Relaxed structures: amorphous Si95Zr5 oxynitride with 65% N

A learned potential made each cell by melting and quenching, and DFT then relaxed it at 0 K.

A cell of the glass, with its volume free (N38O21Si37Zr2), relaxed in r2SCAN+rVV10:
98
Lattice="10.4963 0 0 0 10.4963 0 0 0 10.4963" pbc="T T T"
Si 2.555 5.805 0.136
Si 9.04 7.931 0.093
N 4.093 4.816 0.309
O 1.354 8.9 0.267
Si 4.422 9.142 0.499
O 9.499 4.928 0.749
O 5.552 10.438 0.65
N 7.564 8.207 0.822
N 3.215 10.446 0.783
Si 6.328 7.129 0.904
Zr 7.582 10.187 1.2
N 7.31 3.427 1.422
N 1.85 4.402 1.388
O 10.069 7.711 1.366
N 4.886 7.897 1.515
Si 10.481 1.349 1.599
Si 2.465 2.855 1.573
N 2.234 6.889 1.58
Si 1.122 8.142 1.673
O 9.99 2.825 1.841
Si 8.864 3.935 1.869
Zr 5.295 4.175 1.876
N 9.278 0.381 2.239
N 1.569 1.517 2.258
N 6.431 6.176 2.394
N 3.886 2.784 2.488
Si 2.273 5.521 2.609
Si 2.486 0.181 2.757
Si 4.878 6.965 3.029
N 3.946 5.558 3.118
N 1.492 9.265 3.136
N 7.165 9.741 3.291
N 8.796 4.618 3.407
Si 7.665 5.913 3.604
Si 8.531 0.21 3.741
N 9.004 6.966 3.901
N 1.21 5.431 3.974
N 3.488 0.654 4.066
Si 3.953 2.445 4.139
Si 10.009 5.58 4.247
O 5.589 2.506 4.379
N 5.019 8.022 4.442
O 8.029 1.524 4.616
Si 6.445 9.099 4.696
N 9.508 9.759 4.701
Si 0.659 9.365 4.774
O 6.657 5.728 4.895
Si 9.096 8.146 5.108
N 3.127 3.536 5.224
Si 6.59 1.628 5.348
Si 2.263 5.105 5.317
Si 4.191 0.039 5.52
N 5.898 0.033 5.501
O 0.254 7.94 5.533
O 3.009 6.538 5.656
N 7.494 8.11 5.794
O 9.81 5.445 5.867
O 1.308 10.381 5.879
Si 4.152 7.638 5.951
Si 6.739 6.584 6.312
O 3.99 1.431 6.4
N 3.737 9.225 6.552
N 1.484 4.509 6.745
O 9.064 3.253 6.797
N 6.492 2.423 6.932
Si 2.594 3.199 6.876
Si 10.297 4.377 7.004
N 5.23 6.986 7.127
O 1.546 2.024 7.285
N 7.435 5.456 7.349
Si 1.066 0.49 7.387
Si 7.616 3.68 7.459
Si 4.947 1.994 7.645
O 10.019 0.475 7.947
N 3.929 3.354 8.061
Si 3.723 9.774 8.221
O 10.144 4.428 8.617
N 2.071 10.199 8.559
N 4.609 0.7 8.733
Si 4.779 7.021 8.832
Si 7.5 5.691 9.048
N 7.51 3.929 9.176
O 3.338 6.374 9.185
N 4.408 8.66 9.349
Si 9.465 0.525 9.495
N 8.931 6.627 9.488
Si 4.127 3.534 9.75
N 6.148 6.479 9.786
Si 10.133 5.442 9.862
O 1.108 6.017 9.889
O 9.184 9.443 9.943
N 8.057 1.264 10.091
Si 1.697 10.358 10.219
Si 4.491 1.111 10.438
N 5.448 2.553 10.362
Si 7.217 2.737 10.355
N 0.368 0.921 10.458
O 3.038 2.357 10.472

A cell of the glass, with its volume free (N38O21Si37Zr2), relaxed in r2SCAN+rVV10:
98
Lattice="10.3286 0 0 0 10.3286 0 0 0 10.3286" pbc="T T T"
N 4.524 5.811 0.047
Si 3.416 7.168 0.026
Si 9.238 1.707 0.069
N 0.299 2.72 0.127
O 10.291 7.181 0.287
N 7.81 2.585 0.409
N 2.981 1.433 0.48
Si 0.091 4.381 0.493
Si 4.324 2.455 0.894
Si 2.91 10.009 0.904
Si 7.714 5.566 0.96
Si 7.789 8.629 1.152
N 1.282 9.426 1.156
Si 1.036 7.708 1.349
O 2.569 7.16 1.399
O 9.439 0.927 1.458
N 6.484 4.471 1.502
O 1.194 4.85 1.617
N 9.178 4.926 1.55
Si 4.943 5.169 1.567
N 7.36 7.053 1.669
N 6.236 9.246 1.717
N 5.644 1.794 1.793
Si 7.023 2.904 1.892
N 3.888 3.837 1.876
O 9.111 8.966 2.045
Si 10.321 10.063 2.066
Si 5.478 0.241 2.53
N 3.738 10.136 2.465
Si 6.075 7.664 2.566
Si 0.041 5.534 2.681
O 0.488 7.093 2.782
N 4.983 6.327 2.855
O 8.011 2.882 3.185
Si 3.309 3.635 3.434
N 0.823 0.116 3.508
Si 2.581 0.365 3.655
N 2.677 2.07 3.778
O 6.139 0.626 4.006
O 1.871 4.346 3.971
O 6.45 8.252 4.014
N 9.775 5.2 4.307
Si 8.899 3.622 4.369
O 8.679 10.322 4.488
N 10.171 2.453 4.639
Si 4.771 5.99 4.575
Si 10.121 0.694 4.749
Si 1.486 2.939 4.726
N 4.253 4.35 4.764
O 2.925 9.897 5.032
N 4.093 7.49 5.094
Si 7.202 0.223 5.19
N 7.595 4 5.479
Si 5.759 8.064 5.48
N 0.945 7.876 5.622
Si 2.728 8.389 5.626
N 6.189 6.351 5.658
Si 0.104 6.234 5.782
Si 7.654 5.638 5.952
N 6.391 9.448 6.199
N 0.449 0.354 6.328
N 2.273 2.803 6.295
Si 3.849 3.656 6.335
N 7.704 1.434 6.413
Si 6.787 2.9 6.554
N 8.964 6.296 6.696
N 5.106 2.539 6.761
Si 0.145 8.999 6.863
N 1.268 5.637 6.955
Si 1.154 1.715 7.159
O 8.855 8.923 7.156
N 3.038 8.375 7.305
N 10.298 2.978 7.446
O 4.082 4.821 7.475
Si 8.803 2.173 7.725
Si 1.871 7.156 7.82
O 3.926 0.452 8.079
N 7.495 3.348 8.071
Si 0.891 4.345 8.065
Zr 7.317 9.809 8.126
Si 4.824 1.741 8.277
N 0.598 8.17 8.258
Si 4.066 9.165 8.437
O 5.624 8.734 8.505
O 1.572 1.166 8.618
N 8.928 0.979 8.9
O 6.248 1.155 8.898
Zr 9.206 7.131 8.919
N 2.297 3.744 9.056
Si 3.588 4.958 9.063
N 2.62 6.397 9.09
O 10.303 5.049 9.276
Si 6.735 2.743 9.458
N 4.938 3 9.609
O 7.814 5.834 9.702
Si 1.817 2.261 9.811
O 8.074 8.716 9.859
N 3.574 8.891 10.076

A cell of the glass, with its volume free (N40O20Si38Zr2), relaxed in r2SCAN+rVV10:
100
Lattice="10.6279 0 0 0 10.6279 0 0 0 10.6279" pbc="T T T"
Si 0.62 8.461 0.139
Si 0.464 0.837 0.222
Si 8.241 1.827 0.248
O 3.151 2.67 0.245
N 1.156 9.948 0.688
Si 7.114 6.676 0.811
N 4.899 4.511 0.878
O 5.476 10.247 1.032
Si 10.021 6.143 1.418
O 0.312 7.491 1.411
N 3.375 8.42 1.416
N 0.437 1.574 1.812
N 5.678 6.918 1.767
N 8.408 6.445 1.946
Si 2.321 9.723 1.88
N 8.333 1.693 1.98
Zr 4.151 3.013 1.987
N 3.135 0.588 2.197
Si 4.737 5.553 2.234
N 2.931 5.872 2.284
Si 4.832 0.203 2.459
N 5.532 1.707 2.663
Si 9.697 1.029 2.788
Si 1.837 1.702 2.796
N 0.131 5.282 2.785
Si 2.879 7.483 2.867
O 9.864 9.979 2.856
N 2.327 3.274 3.076
Si 5.505 8.069 3.058
Si 7.11 1.823 3.165
Si 1.828 4.889 3.163
N 1.719 8.72 3.254
N 5.159 4.481 3.452
Si 8.105 6.87 3.614
N 7.123 8.198 3.554
N 5.244 9.694 3.608
O 4.218 7.38 3.841
Si 0.085 8.926 3.759
O 7.454 0.429 3.971
O 1.611 0.842 4.139
N 9.741 7.508 4.281
N 7.414 2.969 4.394
Si 10.577 5.955 4.421
Si 6.837 9.635 4.388
N 9.738 1.507 4.501
O 7.345 5.707 4.48
Si 6.363 4.328 4.622
N 1.614 5.814 4.754
Si 0.478 0.847 5.264
O 0.153 9.749 5.271
Si 8.406 2.112 5.529
O 9.695 5.292 5.607
N 7.499 9.334 5.915
O 5.834 3.998 6.183
N 3.242 4.13 6.153
Si 2.216 5.469 6.361
O 7.511 1.238 6.597
N 1.22 1.515 6.64
O 9.314 2.932 6.581
Zr 9.392 8.739 6.585
Si 9.931 4.359 6.928
Si 2.079 3.023 6.965
N 5.16 10.368 7.118
Si 6.801 10.451 7.062
Si 4.545 3.714 7.182
N 1.001 4.381 7.171
N 2.997 6.814 7.318
N 0.27 7.394 7.61
N 2.256 9.697 7.797
N 10.12 10.323 7.771
Si 1.076 0.357 7.946
O 6.016 7.206 7.85
N 3.385 2.593 8.007
O 8.461 7.286 8.122
Si 1.819 7.98 8.064
O 8.975 4.795 8.175
Si 4.442 7.155 8.228
Si 3.98 10.051 8.217
O 5.141 4.436 8.534
N 7.591 9.707 8.511
Si 7.126 8.048 8.764
Si 9.886 7.094 8.995
N 4.265 8.599 9.122
Si 9.174 10.068 9.192
N 1.356 1.298 9.414
Si 3.017 1.86 9.514
N 4.077 0.52 9.575
Si 8.605 4.729 9.765
O 4.327 6.377 9.807
N 1.849 7.683 9.82
N 9.841 8.6 9.868
Si 5.389 4.991 10.02
N 6.733 1.65 10.176
N 7.055 5.395 10.228
N 9.431 0.664 10.35
N 9.799 5.87 10.304
Si 5.549 0.588 10.367
O 8.849 3.296 10.441
Si 3.445 7.848 10.43
O 7.099 7.946 10.389

A cell of the glass, with its volume free (N38O21Si37Zr2), relaxed in r2SCAN+rVV10:
98
Lattice="10.3193 0 0 0 10.3193 0 0 0 10.3193" pbc="T T T"
N 3.411 5.719 0.046
N 9.922 6.633 0.106
N 1.121 4.104 0.185
N 0.838 1.319 0.287
Si 4.419 9.689 0.308
N 4.148 3.224 0.454
O 7.356 7.231 0.682
Si 9.559 1.765 0.838
Si 2.691 4.301 0.783
O 3.056 10.18 0.911
N 8.625 4.681 1.018
Si 10.305 5.168 1.035
N 8.338 0.648 1.204
Si 1.511 0.148 1.345
N 5.829 5.059 1.306
N 0.584 9.094 1.377
O 5.588 9.956 1.408
Si 7.263 4.558 2.078
O 9.802 2.623 2.243
Si 4.708 3.556 2.298
Si 7.308 7.415 2.34
N 3.014 4.421 2.464
N 6.433 3.155 2.733
N 0.491 5.542 2.68
O 8.28 8.647 2.708
Si 8.272 10.268 2.79
N 1.687 1.096 2.859
N 5.773 7.917 2.949
Si 5.445 9.633 3.044
O 4.184 2.146 3.103
N 7.842 5.94 3.106
Si 2.12 5.643 3.344
N 3.081 7.125 3.296
Si 0.257 1.832 3.441
N 6.729 0.343 3.578
Si 9.442 5.828 3.746
Si 4.75 6.827 3.734
N 3.851 9.845 3.744
N 9.52 0.514 3.816
Si 3.094 1.14 3.8
O 5.114 5.162 3.778
Si 6.595 2.003 4.014
Si 2.702 8.598 4.206
O 1.227 9.217 4.464
O 9.864 7.103 4.616
O 0.611 2.765 4.714
O 7.918 2.534 4.819
O 9.333 4.668 4.93
O 1.85 5.605 5.053
Si 10.185 9.939 5.09
O 5.529 2.169 5.23
Si 5.422 5.148 5.418
N 5.205 6.844 5.417
N 2.854 1.596 5.523
O 3.048 7.991 5.693
Si 8.178 3.799 5.766
Si 4.214 2.505 6.078
N 4.146 4.239 6.122
N 9.033 9.053 6.06
N 6.89 4.827 6.188
Si 9.714 7.532 6.171
Zr 0.628 3.808 6.385
Si 2.243 6.683 6.393
N 0.261 0.534 6.516
Si 1.801 1.131 6.95
N 0.935 7.597 6.905
Si 5.04 7.681 6.882
O 8.846 6.484 6.999
O 5.003 9.296 7.049
N 9.003 3.49 7.208
O 2.04 5.138 7.405
Si 7.403 5.939 7.451
Si 9.367 9.986 7.52
N 4.381 1.865 7.638
Si 3.711 4.972 7.62
N 3.733 6.771 7.718
O 6.378 7.169 7.697
N 2.535 10.113 7.79
Si 4.23 0.151 7.904
N 1.447 2.548 7.923
O 7.986 0.254 8.106
Si 1.392 8.795 8.104
N 4.88 4.35 8.65
Si 8.164 3.472 8.782
N 10.185 9.196 8.792
N 7.717 5.191 8.945
Si 5.032 2.624 9.066
N 6.737 2.564 9.261
N 5.021 0.369 9.415
Si 0.769 2.632 9.509
Si 3.305 7.146 9.511
N 1.867 7.911 9.467
N 9.338 2.621 9.672
Zr 7.121 0.63 9.819
O 4.468 8.173 10.024
Si 4.896 4.852 10.301
Si 8.3 6.062 10.311
Si 0.357 8.226 10.313

A cell of the glass, with its volume free (N40O22Si39Zr2), relaxed in r2SCAN+rVV10:
103
Lattice="10.579 0 0 0 10.579 0 0 0 10.579" pbc="T T T"
Si 6.428 3.015 0.145
N 5.945 10.213 0.235
Si 9.282 2.774 0.258
O 10.349 9.376 0.253
Si 3.024 1.126 0.512
N 1.498 7.373 0.636
Si 7.571 9.91 0.61
N 2.505 2.753 0.673
O 1.758 0.159 0.827
N 7.769 2.264 0.875
N 3.898 8.461 0.987
Si 0.933 5.8 1.064
O 8.05 8.375 1.076
N 5.472 3.651 1.396
O 9.888 3.791 1.416
Si 6.362 5.116 1.431
O 5.63 6.513 1.405
Si 0.15 8.192 1.37
Si 4.82 9.898 1.468
N 4.185 0.953 1.744
N 10.107 6.537 1.778
N 2.035 5.014 2.219
Si 4.704 7.572 2.245
Si 2.235 3.288 2.252
O 7.702 5.115 2.293
N 7.901 10.415 2.253
Si 4.918 2.398 2.429
Si 7.7 1.494 2.461
Si 8.5 8.824 2.657
N 10.242 9.028 2.831
N 5.376 9.041 2.856
Si 10.062 3.296 2.958
Si 8.982 5.965 2.951
O 9.027 2.08 3.122
N 1.024 2.631 3.196
N 6.28 1.91 3.289
N 3.693 3.318 3.266
Si 3.221 5.179 3.441
N 4.148 6.591 3.557
N 8.138 7.363 3.632
N 9.768 4.684 3.963
N 1.547 0.1 4.407
Si 0.404 9.408 4.352
Si 5.031 9.311 4.518
Si 1.168 1.737 4.671
O 3.459 8.97 4.849
N 4.82 0.342 5.011
Si 6.071 1.487 4.964
O 1.024 8.036 4.97
N 3.339 4.889 5.149
Si 7.249 7.157 5.125
Si 3.744 3.214 5.181
O 6.17 8.387 5.225
O 7.553 0.859 5.275
Si 4.515 6.19 5.312
Si 3.065 0.159 5.405
N 10.198 2.139 5.356
O 7.901 3.545 5.375
N 6.203 5.721 5.386
N 2.653 1.992 5.527
Si 9.523 3.791 5.454
N 9.757 9.881 5.593
N 5.388 2.955 5.654
Si 9.083 0.913 5.92
Si 6.562 4.163 6.092
N 8.38 7.236 6.37
Zr 2.238 8.024 6.589
N 4.13 7.143 6.663
Si 9.49 8.578 6.698
N 2.711 10.057 6.932
N 9.823 4.164 7.092
O 0.18 7.781 7.431
N 8.71 1.412 7.57
O 1.834 5.852 7.585
N 7.143 4.089 7.738
O 4.341 4.796 7.838
Si 8.632 3.131 7.877
N 8.429 9.121 7.945
Si 7.773 7.54 8.025
N 6.18 0.1 8.066
Si 4.663 6.436 8.12
Zr 10.479 5.725 8.305
Si 7.805 0.081 8.363
N 6.284 6.742 8.451
Si 2.844 4.973 8.557
Si 2.563 10.252 8.556
O 2.257 3.422 8.708
O 1.018 0.073 8.875
Si 7.271 5.369 8.882
N 8.642 6.378 8.992
O 2.667 8.651 9.018
Si 5.371 0.558 9.395
O 8.868 3.552 9.463
N 3.573 6.307 9.527
N 3.631 0.565 9.57
O 5.64 2.205 9.648
O 8.334 0.115 9.969
Si 1.342 3.223 10.07
N 0.835 4.874 10.175
N 0.077 1.923 10.348
Si 2.936 7.704 10.343
Si 0.464 0.205 10.388
O 6.795 4.692 10.364
